Relaxed structures from a DFT study of SiHBr3 adsorbed on Si-terminated Mo3Si(110)

They can include metastable forms and reference structures, such as a clean host or a free molecule. Learned potentials proposed many of the starting structures, and made any amorphous part.

A slab (Br3HMo48Si25), relaxed in rev-vdW-DF2 with the first 32 atoms held:
77
Lattice="11.9807 0 0 -3.9936 11.2955 0 0 0 25" pbc="T T F"
Si 5.99 0 6
Si 9.984 1.412 6
Si 1.997 2.824 6
Si 5.99 4.236 6
Si -1.997 5.648 6
Si 1.997 7.06 6
Si 5.99 8.472 6
Si -1.997 9.884 6
Mo 0.499 0.706 6.865
Mo 3.494 0.706 6.865
Mo -0.499 3.53 6.865
Mo 8.486 3.53 6.865
Mo 4.493 6.354 6.865
Mo 7.488 6.354 6.865
Mo 0.499 9.178 6.865
Mo 3.494 9.178 6.865
Mo 7.987 0.706 7.729
Mo 5.99 2.118 7.729
Mo 3.994 3.53 7.729
Mo 1.997 4.942 7.729
Mo 0 6.354 7.729
Mo -1.997 7.766 7.729
Mo 7.987 9.178 7.729
Mo 5.99 10.589 7.729
Mo 1.498 2.118 8.594
Mo 10.483 2.118 8.594
Mo 6.489 4.942 8.594
Mo 9.485 4.942 8.594
Mo 2.496 7.766 8.594
Mo 5.491 7.766 8.594
Mo -1.498 10.589 8.594
Mo 1.498 10.589 8.594
Si 0.01 0.011 9.434
Si 3.983 1.402 9.449
Si 7.993 2.837 9.436
Si -0.006 4.223 9.436
Si 4.001 5.655 9.449
Si 7.978 7.049 9.433
Si 0.011 8.483 9.438
Si 3.983 9.872 9.435
Mo 9.425 0.618 10.315
Mo 6.54 0.793 10.312
Mo 5.419 3.449 10.315
Mo 2.563 3.613 10.322
Mo 1.452 6.264 10.317
Mo -1.438 6.441 10.316
Mo -2.555 9.095 10.32
Mo 6.549 9.261 10.32
Mo 1.997 0.705 11.165
Mo -0.005 2.112 11.153
Mo 9.983 3.529 11.155
Mo 7.991 4.946 11.152
Mo 5.989 6.357 11.162
Mo 3.998 7.769 11.162
Mo 1.997 9.179 11.156
Mo -0.002 10.588 11.166
Mo 7.545 2.183 12.087
Mo 0.436 4.868 12.084
Mo 8.438 7.698 12.1
Mo -0.463 7.83 12.107
Mo 4.455 10.523 12.106
Mo 7.536 10.656 12.1
Mo 4.439 2.047 12.156
Mo 3.555 5.021 12.182
Si 5.969 4.159 12.65
Si 6.053 0.059 12.672
Si 9.941 1.348 12.686
Si 2.019 2.902 12.665
Si -1.957 5.709 12.689
Si 1.93 7.009 12.672
Si 6.035 8.532 12.694
Si -2.043 9.821 12.694
Br 3.651 5.381 15.113
Br 4.144 1.722 15.258
Br 6.901 3.973 16.127
Si 4.711 3.689 16.163
H 4.231 3.686 17.563

A slab (Br3HMo48Si25), relaxed in rev-vdW-DF2 with the first 32 atoms held:
77
Lattice="11.9807 0 0 -3.9936 11.2955 0 0 0 25" pbc="T T F"
Si 5.99 0 6
Si 9.984 1.412 6
Si 1.997 2.824 6
Si 5.99 4.236 6
Si -1.997 5.648 6
Si 1.997 7.06 6
Si 5.99 8.472 6
Si -1.997 9.884 6
Mo 0.499 0.706 6.865
Mo 3.494 0.706 6.865
Mo -0.499 3.53 6.865
Mo 8.486 3.53 6.865
Mo 4.493 6.354 6.865
Mo 7.488 6.354 6.865
Mo 0.499 9.178 6.865
Mo 3.494 9.178 6.865
Mo 7.987 0.706 7.729
Mo 5.99 2.118 7.729
Mo 3.994 3.53 7.729
Mo 1.997 4.942 7.729
Mo 0 6.354 7.729
Mo -1.997 7.766 7.729
Mo 7.987 9.178 7.729
Mo 5.99 10.589 7.729
Mo 1.498 2.118 8.594
Mo 10.483 2.118 8.594
Mo 6.489 4.942 8.594
Mo 9.485 4.942 8.594
Mo 2.496 7.766 8.594
Mo 5.491 7.766 8.594
Mo -1.498 10.589 8.594
Mo 1.498 10.589 8.594
Si 0.007 0.013 9.434
Si 3.981 1.402 9.436
Si 7.995 2.837 9.435
Si -0.003 4.226 9.45
Si 3.998 5.659 9.45
Si 7.98 7.046 9.437
Si 0.011 8.481 9.436
Si 3.986 9.87 9.433
Mo 9.427 0.622 10.319
Mo 6.553 0.792 10.315
Mo 5.423 3.455 10.312
Mo 2.547 3.625 10.321
Mo 1.445 6.26 10.322
Mo -1.427 6.426 10.316
Mo -2.559 9.092 10.315
Mo 6.548 9.26 10.319
Mo 1.993 0.698 11.152
Mo -0.004 2.117 11.165
Mo 9.982 3.524 11.162
Mo 7.986 4.94 11.155
Mo 5.992 6.357 11.166
Mo 3.995 7.766 11.165
Mo 2.002 9.186 11.152
Mo 0 10.589 11.154
Mo 4.453 2.038 12.083
Mo 7.538 2.173 12.108
Mo 8.438 7.711 12.107
Mo -0.452 7.85 12.083
Mo 4.446 10.522 12.099
Mo 7.536 10.657 12.1
Mo 0.44 4.856 12.185
Mo 3.554 5.029 12.172
Si 6.036 0.06 12.686
Si 9.941 1.349 12.694
Si 2.067 2.868 12.651
Si 5.96 4.154 12.668
Si -1.973 5.727 12.67
Si 1.927 7.015 12.661
Si 6.034 8.536 12.694
Si -2.042 9.824 12.688
Br 0.167 4.708 15.101
Br 3.792 5.43 15.16
H 2.475 2.689 15.523
Si 2.171 4.08 15.926
Br 2.084 4.263 18.128

A slab (Br3HMo48Si25), relaxed in rev-vdW-DF2 with the first 32 atoms held:
77
Lattice="11.9807 0 0 -3.9936 11.2955 0 0 0 25" pbc="T T F"
Si 5.99 0 6
Si 9.984 1.412 6
Si 1.997 2.824 6
Si 5.99 4.236 6
Si -1.997 5.648 6
Si 1.997 7.06 6
Si 5.99 8.472 6
Si -1.997 9.884 6
Mo 0.499 0.706 6.865
Mo 3.494 0.706 6.865
Mo -0.499 3.53 6.865
Mo 8.486 3.53 6.865
Mo 4.493 6.354 6.865
Mo 7.488 6.354 6.865
Mo 0.499 9.178 6.865
Mo 3.494 9.178 6.865
Mo 7.987 0.706 7.729
Mo 5.99 2.118 7.729
Mo 3.994 3.53 7.729
Mo 1.997 4.942 7.729
Mo 0 6.354 7.729
Mo -1.997 7.766 7.729
Mo 7.987 9.178 7.729
Mo 5.99 10.589 7.729
Mo 1.498 2.118 8.594
Mo 10.483 2.118 8.594
Mo 6.489 4.942 8.594
Mo 9.485 4.942 8.594
Mo 2.496 7.766 8.594
Mo 5.491 7.766 8.594
Mo -1.498 10.589 8.594
Mo 1.498 10.589 8.594
Si 0.006 0.009 9.442
Si 3.984 1.399 9.436
Si 7.996 2.836 9.438
Si -0.009 4.223 9.436
Si 4.003 5.661 9.438
Si 7.975 7.045 9.438
Si 0.008 8.484 9.438
Si 3.984 9.867 9.438
Mo 9.43 0.616 10.312
Mo 6.548 0.79 10.318
Mo 5.43 3.445 10.319
Mo 2.555 3.614 10.32
Mo 1.438 6.268 10.319
Mo -1.438 6.438 10.318
Mo -2.562 9.097 10.312
Mo 6.548 9.261 10.321
Mo 1.996 0.707 11.16
Mo 0.001 2.118 11.16
Mo 9.984 3.531 11.159
Mo 7.985 4.939 11.162
Mo 5.989 6.353 11.165
Mo 3.994 7.764 11.165
Mo 1.995 9.175 11.162
Mo 0.001 10.59 11.159
Mo 4.445 2.053 12.105
Mo 7.525 2.182 12.108
Mo 0.454 4.875 12.105
Mo 3.54 5.006 12.105
Mo 8.439 7.696 12.095
Mo -0.451 7.822 12.108
Mo 4.442 10.522 12.096
Mo 7.545 10.671 12.147
Si 6.033 0.062 12.689
Si 9.922 1.36 12.668
Si 2.039 2.884 12.691
Si 5.943 4.172 12.69
Si -1.953 5.708 12.689
Si 1.952 6.994 12.69
Si 6.041 8.544 12.692
Si -2.026 9.807 12.668
H 7.763 10.972 14.176
Si 0.008 0.022 15.629
Br 11.226 2.068 15.989
Br -1.809 11.226 16.02
Br 6.895 9.825 16.825

A slab (Br3HMo48Si25), relaxed in rev-vdW-DF2 with the first 32 atoms held:
77
Lattice="11.9807 0 0 -3.9936 11.2955 0 0 0 25" pbc="T T F"
Si 5.99 0 6
Si 9.984 1.412 6
Si 1.997 2.824 6
Si 5.99 4.236 6
Si -1.997 5.648 6
Si 1.997 7.06 6
Si 5.99 8.472 6
Si -1.997 9.884 6
Mo 0.499 0.706 6.865
Mo 3.494 0.706 6.865
Mo -0.499 3.53 6.865
Mo 8.486 3.53 6.865
Mo 4.493 6.354 6.865
Mo 7.488 6.354 6.865
Mo 0.499 9.178 6.865
Mo 3.494 9.178 6.865
Mo 7.987 0.706 7.729
Mo 5.99 2.118 7.729
Mo 3.994 3.53 7.729
Mo 1.997 4.942 7.729
Mo 0 6.354 7.729
Mo -1.997 7.766 7.729
Mo 7.987 9.178 7.729
Mo 5.99 10.589 7.729
Mo 1.498 2.118 8.594
Mo 10.483 2.118 8.594
Mo 6.489 4.942 8.594
Mo 9.485 4.942 8.594
Mo 2.496 7.766 8.594
Mo 5.491 7.766 8.594
Mo -1.498 10.589 8.594
Mo 1.498 10.589 8.594
Si 0.011 0.01 9.436
Si 3.986 1.399 9.434
Si 7.994 2.836 9.433
Si -0.011 4.226 9.436
Si 4.001 5.661 9.435
Si 7.983 7.05 9.449
Si 0.006 8.485 9.449
Si 3.987 9.87 9.438
Mo 9.422 0.621 10.316
Mo 6.548 0.789 10.32
Mo 5.433 3.446 10.319
Mo 2.559 3.615 10.315
Mo 1.432 6.277 10.312
Mo -1.444 6.449 10.314
Mo -2.551 9.086 10.322
Mo 6.559 9.251 10.317
Mo 2.001 0.713 11.153
Mo 0.001 2.119 11.155
Mo 9.981 3.525 11.152
Mo 7.984 4.941 11.162
Mo 5.988 6.349 11.162
Mo 3.992 7.764 11.156
Mo 1.998 9.18 11.166
Mo 0.002 10.59 11.165
Mo 4.446 2.05 12.1
Mo 7.535 2.186 12.1
Mo 0.457 4.866 12.087
Mo 3.544 5 12.107
Mo 4.444 10.534 12.108
Mo 7.537 10.674 12.084
Mo 8.433 7.682 12.18
Mo -0.45 7.839 12.158
Si -1.931 5.694 12.649
Si 6.034 0.064 12.694
Si 9.939 1.354 12.689
Si 2.043 2.886 12.686
Si 5.948 4.174 12.694
Si 1.963 6.981 12.671
Si 6.017 8.551 12.671
Si -2.063 9.836 12.665
Br 8.123 7.475 15.117
Br -0.243 8.226 15.255
Br -1.451 4.876 16.117
Si -1.908 7.036 16.162
H -2.057 7.486 17.565

A slab (Br3HMo48Si25), relaxed in rev-vdW-DF2 with the first 32 atoms held:
77
Lattice="11.9807 0 0 -3.9936 11.2955 0 0 0 25" pbc="T T F"
Si 5.99 0 6
Si 9.984 1.412 6
Si 1.997 2.824 6
Si 5.99 4.236 6
Si -1.997 5.648 6
Si 1.997 7.06 6
Si 5.99 8.472 6
Si -1.997 9.884 6
Mo 0.499 0.706 6.865
Mo 3.494 0.706 6.865
Mo -0.499 3.53 6.865
Mo 8.486 3.53 6.865
Mo 4.493 6.354 6.865
Mo 7.488 6.354 6.865
Mo 0.499 9.178 6.865
Mo 3.494 9.178 6.865
Mo 7.987 0.706 7.729
Mo 5.99 2.118 7.729
Mo 3.994 3.53 7.729
Mo 1.997 4.942 7.729
Mo 0 6.354 7.729
Mo -1.997 7.766 7.729
Mo 7.987 9.178 7.729
Mo 5.99 10.589 7.729
Mo 1.498 2.118 8.594
Mo 10.483 2.118 8.594
Mo 6.489 4.942 8.594
Mo 9.485 4.942 8.594
Mo 2.496 7.766 8.594
Mo 5.491 7.766 8.594
Mo -1.498 10.589 8.594
Mo 1.498 10.589 8.594
Si 0.006 0.011 9.43
Si 3.979 1.408 9.439
Si 7.985 2.839 9.432
Si -0.001 4.22 9.449
Si 3.997 5.653 9.445
Si 7.989 7.039 9.446
Si 0.006 8.474 9.439
Si 3.987 9.871 9.426
Mo 9.422 0.615 10.317
Mo 6.549 0.796 10.314
Mo 5.41 3.465 10.318
Mo 2.531 3.631 10.327
Mo 1.462 6.253 10.3
Mo -1.402 6.399 10.335
Mo -2.559 9.088 10.312
Mo 6.552 9.257 10.316
Mo 9.969 3.496 11.129
Mo 2.006 9.196 11.146
Mo 1.989 0.697 11.152
Mo -0.013 2.106 11.159
Mo 7.985 4.932 11.17
Mo 5.995 6.358 11.169
Mo 4 7.77 11.16
Mo -0.002 10.595 11.152
Mo 4.424 2.039 12.086
Mo 7.525 2.172 12.117
Mo 8.447 7.714 12.123
Mo -0.434 7.88 12.064
Mo 4.445 10.525 12.095
Mo 7.527 10.651 12.106
Mo 3.573 5.071 12.196
Mo 0.461 4.834 12.312
Si 1.923 7.031 12.627
Si 6.029 0.071 12.685
Si 9.937 1.354 12.692
Si 2.04 2.852 12.682
Si 5.952 4.151 12.68
Si -1.989 5.731 12.675
Si 6.037 8.536 12.693
Si -2.049 9.827 12.685
H -0.83 4.927 13.646
Si 1.162 4.952 14.688
Br 3.535 5.21 14.955
Br 0.805 3.128 16.002
Br 0.416 6.681 15.979
